Relaxed crystal structures

LiHf2TaN4 (P4/mmm), relaxed in r2SCAN:
{"group": "P4/mmm", "cell": {"a": 4.393, "c": 4.417}, "sites": [["Li", "1a", 0, 0, 0], ["Ta", "1c", 0.5, 0.5, 0], ["Hf", "2e", 0, 0.5, 0.5], ["N", "1b", 0, 0, 0.5], ["N", "1d", 0.5, 0.5, 0.5], ["N", "2f", 0, 0.5, 0]]}

Mg3Hf4NbN8 (P-4m2), relaxed in r2SCAN:
{"group": "P-4m2", "cell": {"a": 4.432, "c": 8.997}, "sites": [["Nb", "1a", 0, 0, 0], ["Mg", "1c", 0.5, 0.5, 0.5], ["Mg", "2g", 0, 0.5, 0.2564], ["Hf", "1d", 0, 0, 0.5], ["Hf", "1b", 0.5, 0.5, 0], ["Hf", "2g", 0, 0.5, 0.7498], ["N", "2e", 0, 0, 0.2547], ["N", "2f", 0.5, 0.5, 0.2431], ["N", "2g", 0, 0.5, 1.002], ["N", "2g", 0, 0.5, 0.5056]]}

MgScHf2N4 (I-4m2), relaxed in r2SCAN:
{"group": "I-4m2", "cell": {"a": 4.466, "c": 9.022}, "sites": [["Sc", "2a", 0, 0, 0], ["Mg", "2c", 0, 0.5, 0.25], ["Hf", "2b", 0, 0, 0.5], ["Hf", "2d", 0, 0.5, 0.75], ["N", "4e", 0, 0, 0.253], ["N", "4f", 0, 0.5, 0.5039]]}

Mg3Hf4TiN8 (P-4m2), relaxed in revTPSS:
{"group": "P-4m2", "cell": {"a": 4.424, "c": 8.946}, "sites": [["Ti", "1a", 0, 0, 0], ["Mg", "1c", 0.5, 0.5, 0.5], ["Mg", "2g", 0, 0.5, 0.2528], ["Hf", "1d", 0, 0, 0.5], ["Hf", "1b", 0.5, 0.5, 0], ["Hf", "2g", 0, 0.5, 0.7502], ["N", "2e", 0, 0, 0.249], ["N", "2f", 0.5, 0.5, 0.2441], ["N", "2g", 0, 0.5, 1.0001], ["N", "2g", 0, 0.5, 0.5043]]}

Mg3Hf4ZrN8 (P-4m2), relaxed in revTPSS:
{"group": "P-4m2", "cell": {"a": 4.47, "c": 9.039}, "sites": [["Zr", "1a", 0, 0, 0], ["Mg", "1c", 0.5, 0.5, 0.5], ["Mg", "2g", 0, 0.5, 0.2569], ["Hf", "1d", 0, 0, 0.5], ["Hf", "1b", 0.5, 0.5, 0], ["Hf", "2g", 0, 0.5, 0.7463], ["N", "2e", 0, 0, 0.2541], ["N", "2f", 0.5, 0.5, 0.2445], ["N", "2g", 0, 0.5, -0.0008], ["N", "2g", 0, 0.5, 0.5036]]}

MgScHf2N4 (Pmma), relaxed in r2SCAN:
{"group": "Pmma", "cell": {"a": 4.465, "b": 4.466, "c": 9.033}, "sites": [["Sc", "2e", 0.25, 0, 0.8729], ["Mg", "2f", 0.25, 0.5, 0.6207], ["Hf", "2e", 0.25, 0, 0.3771], ["Hf", "2f", 0.25, 0.5, 0.1286], ["N", "2e", 0.25, 0, 0.129], ["N", "2e", 0.25, 0, 0.6213], ["N", "2f", 0.25, 0.5, 0.3707], ["N", "2f", 0.25, 0.5, 0.879]]}
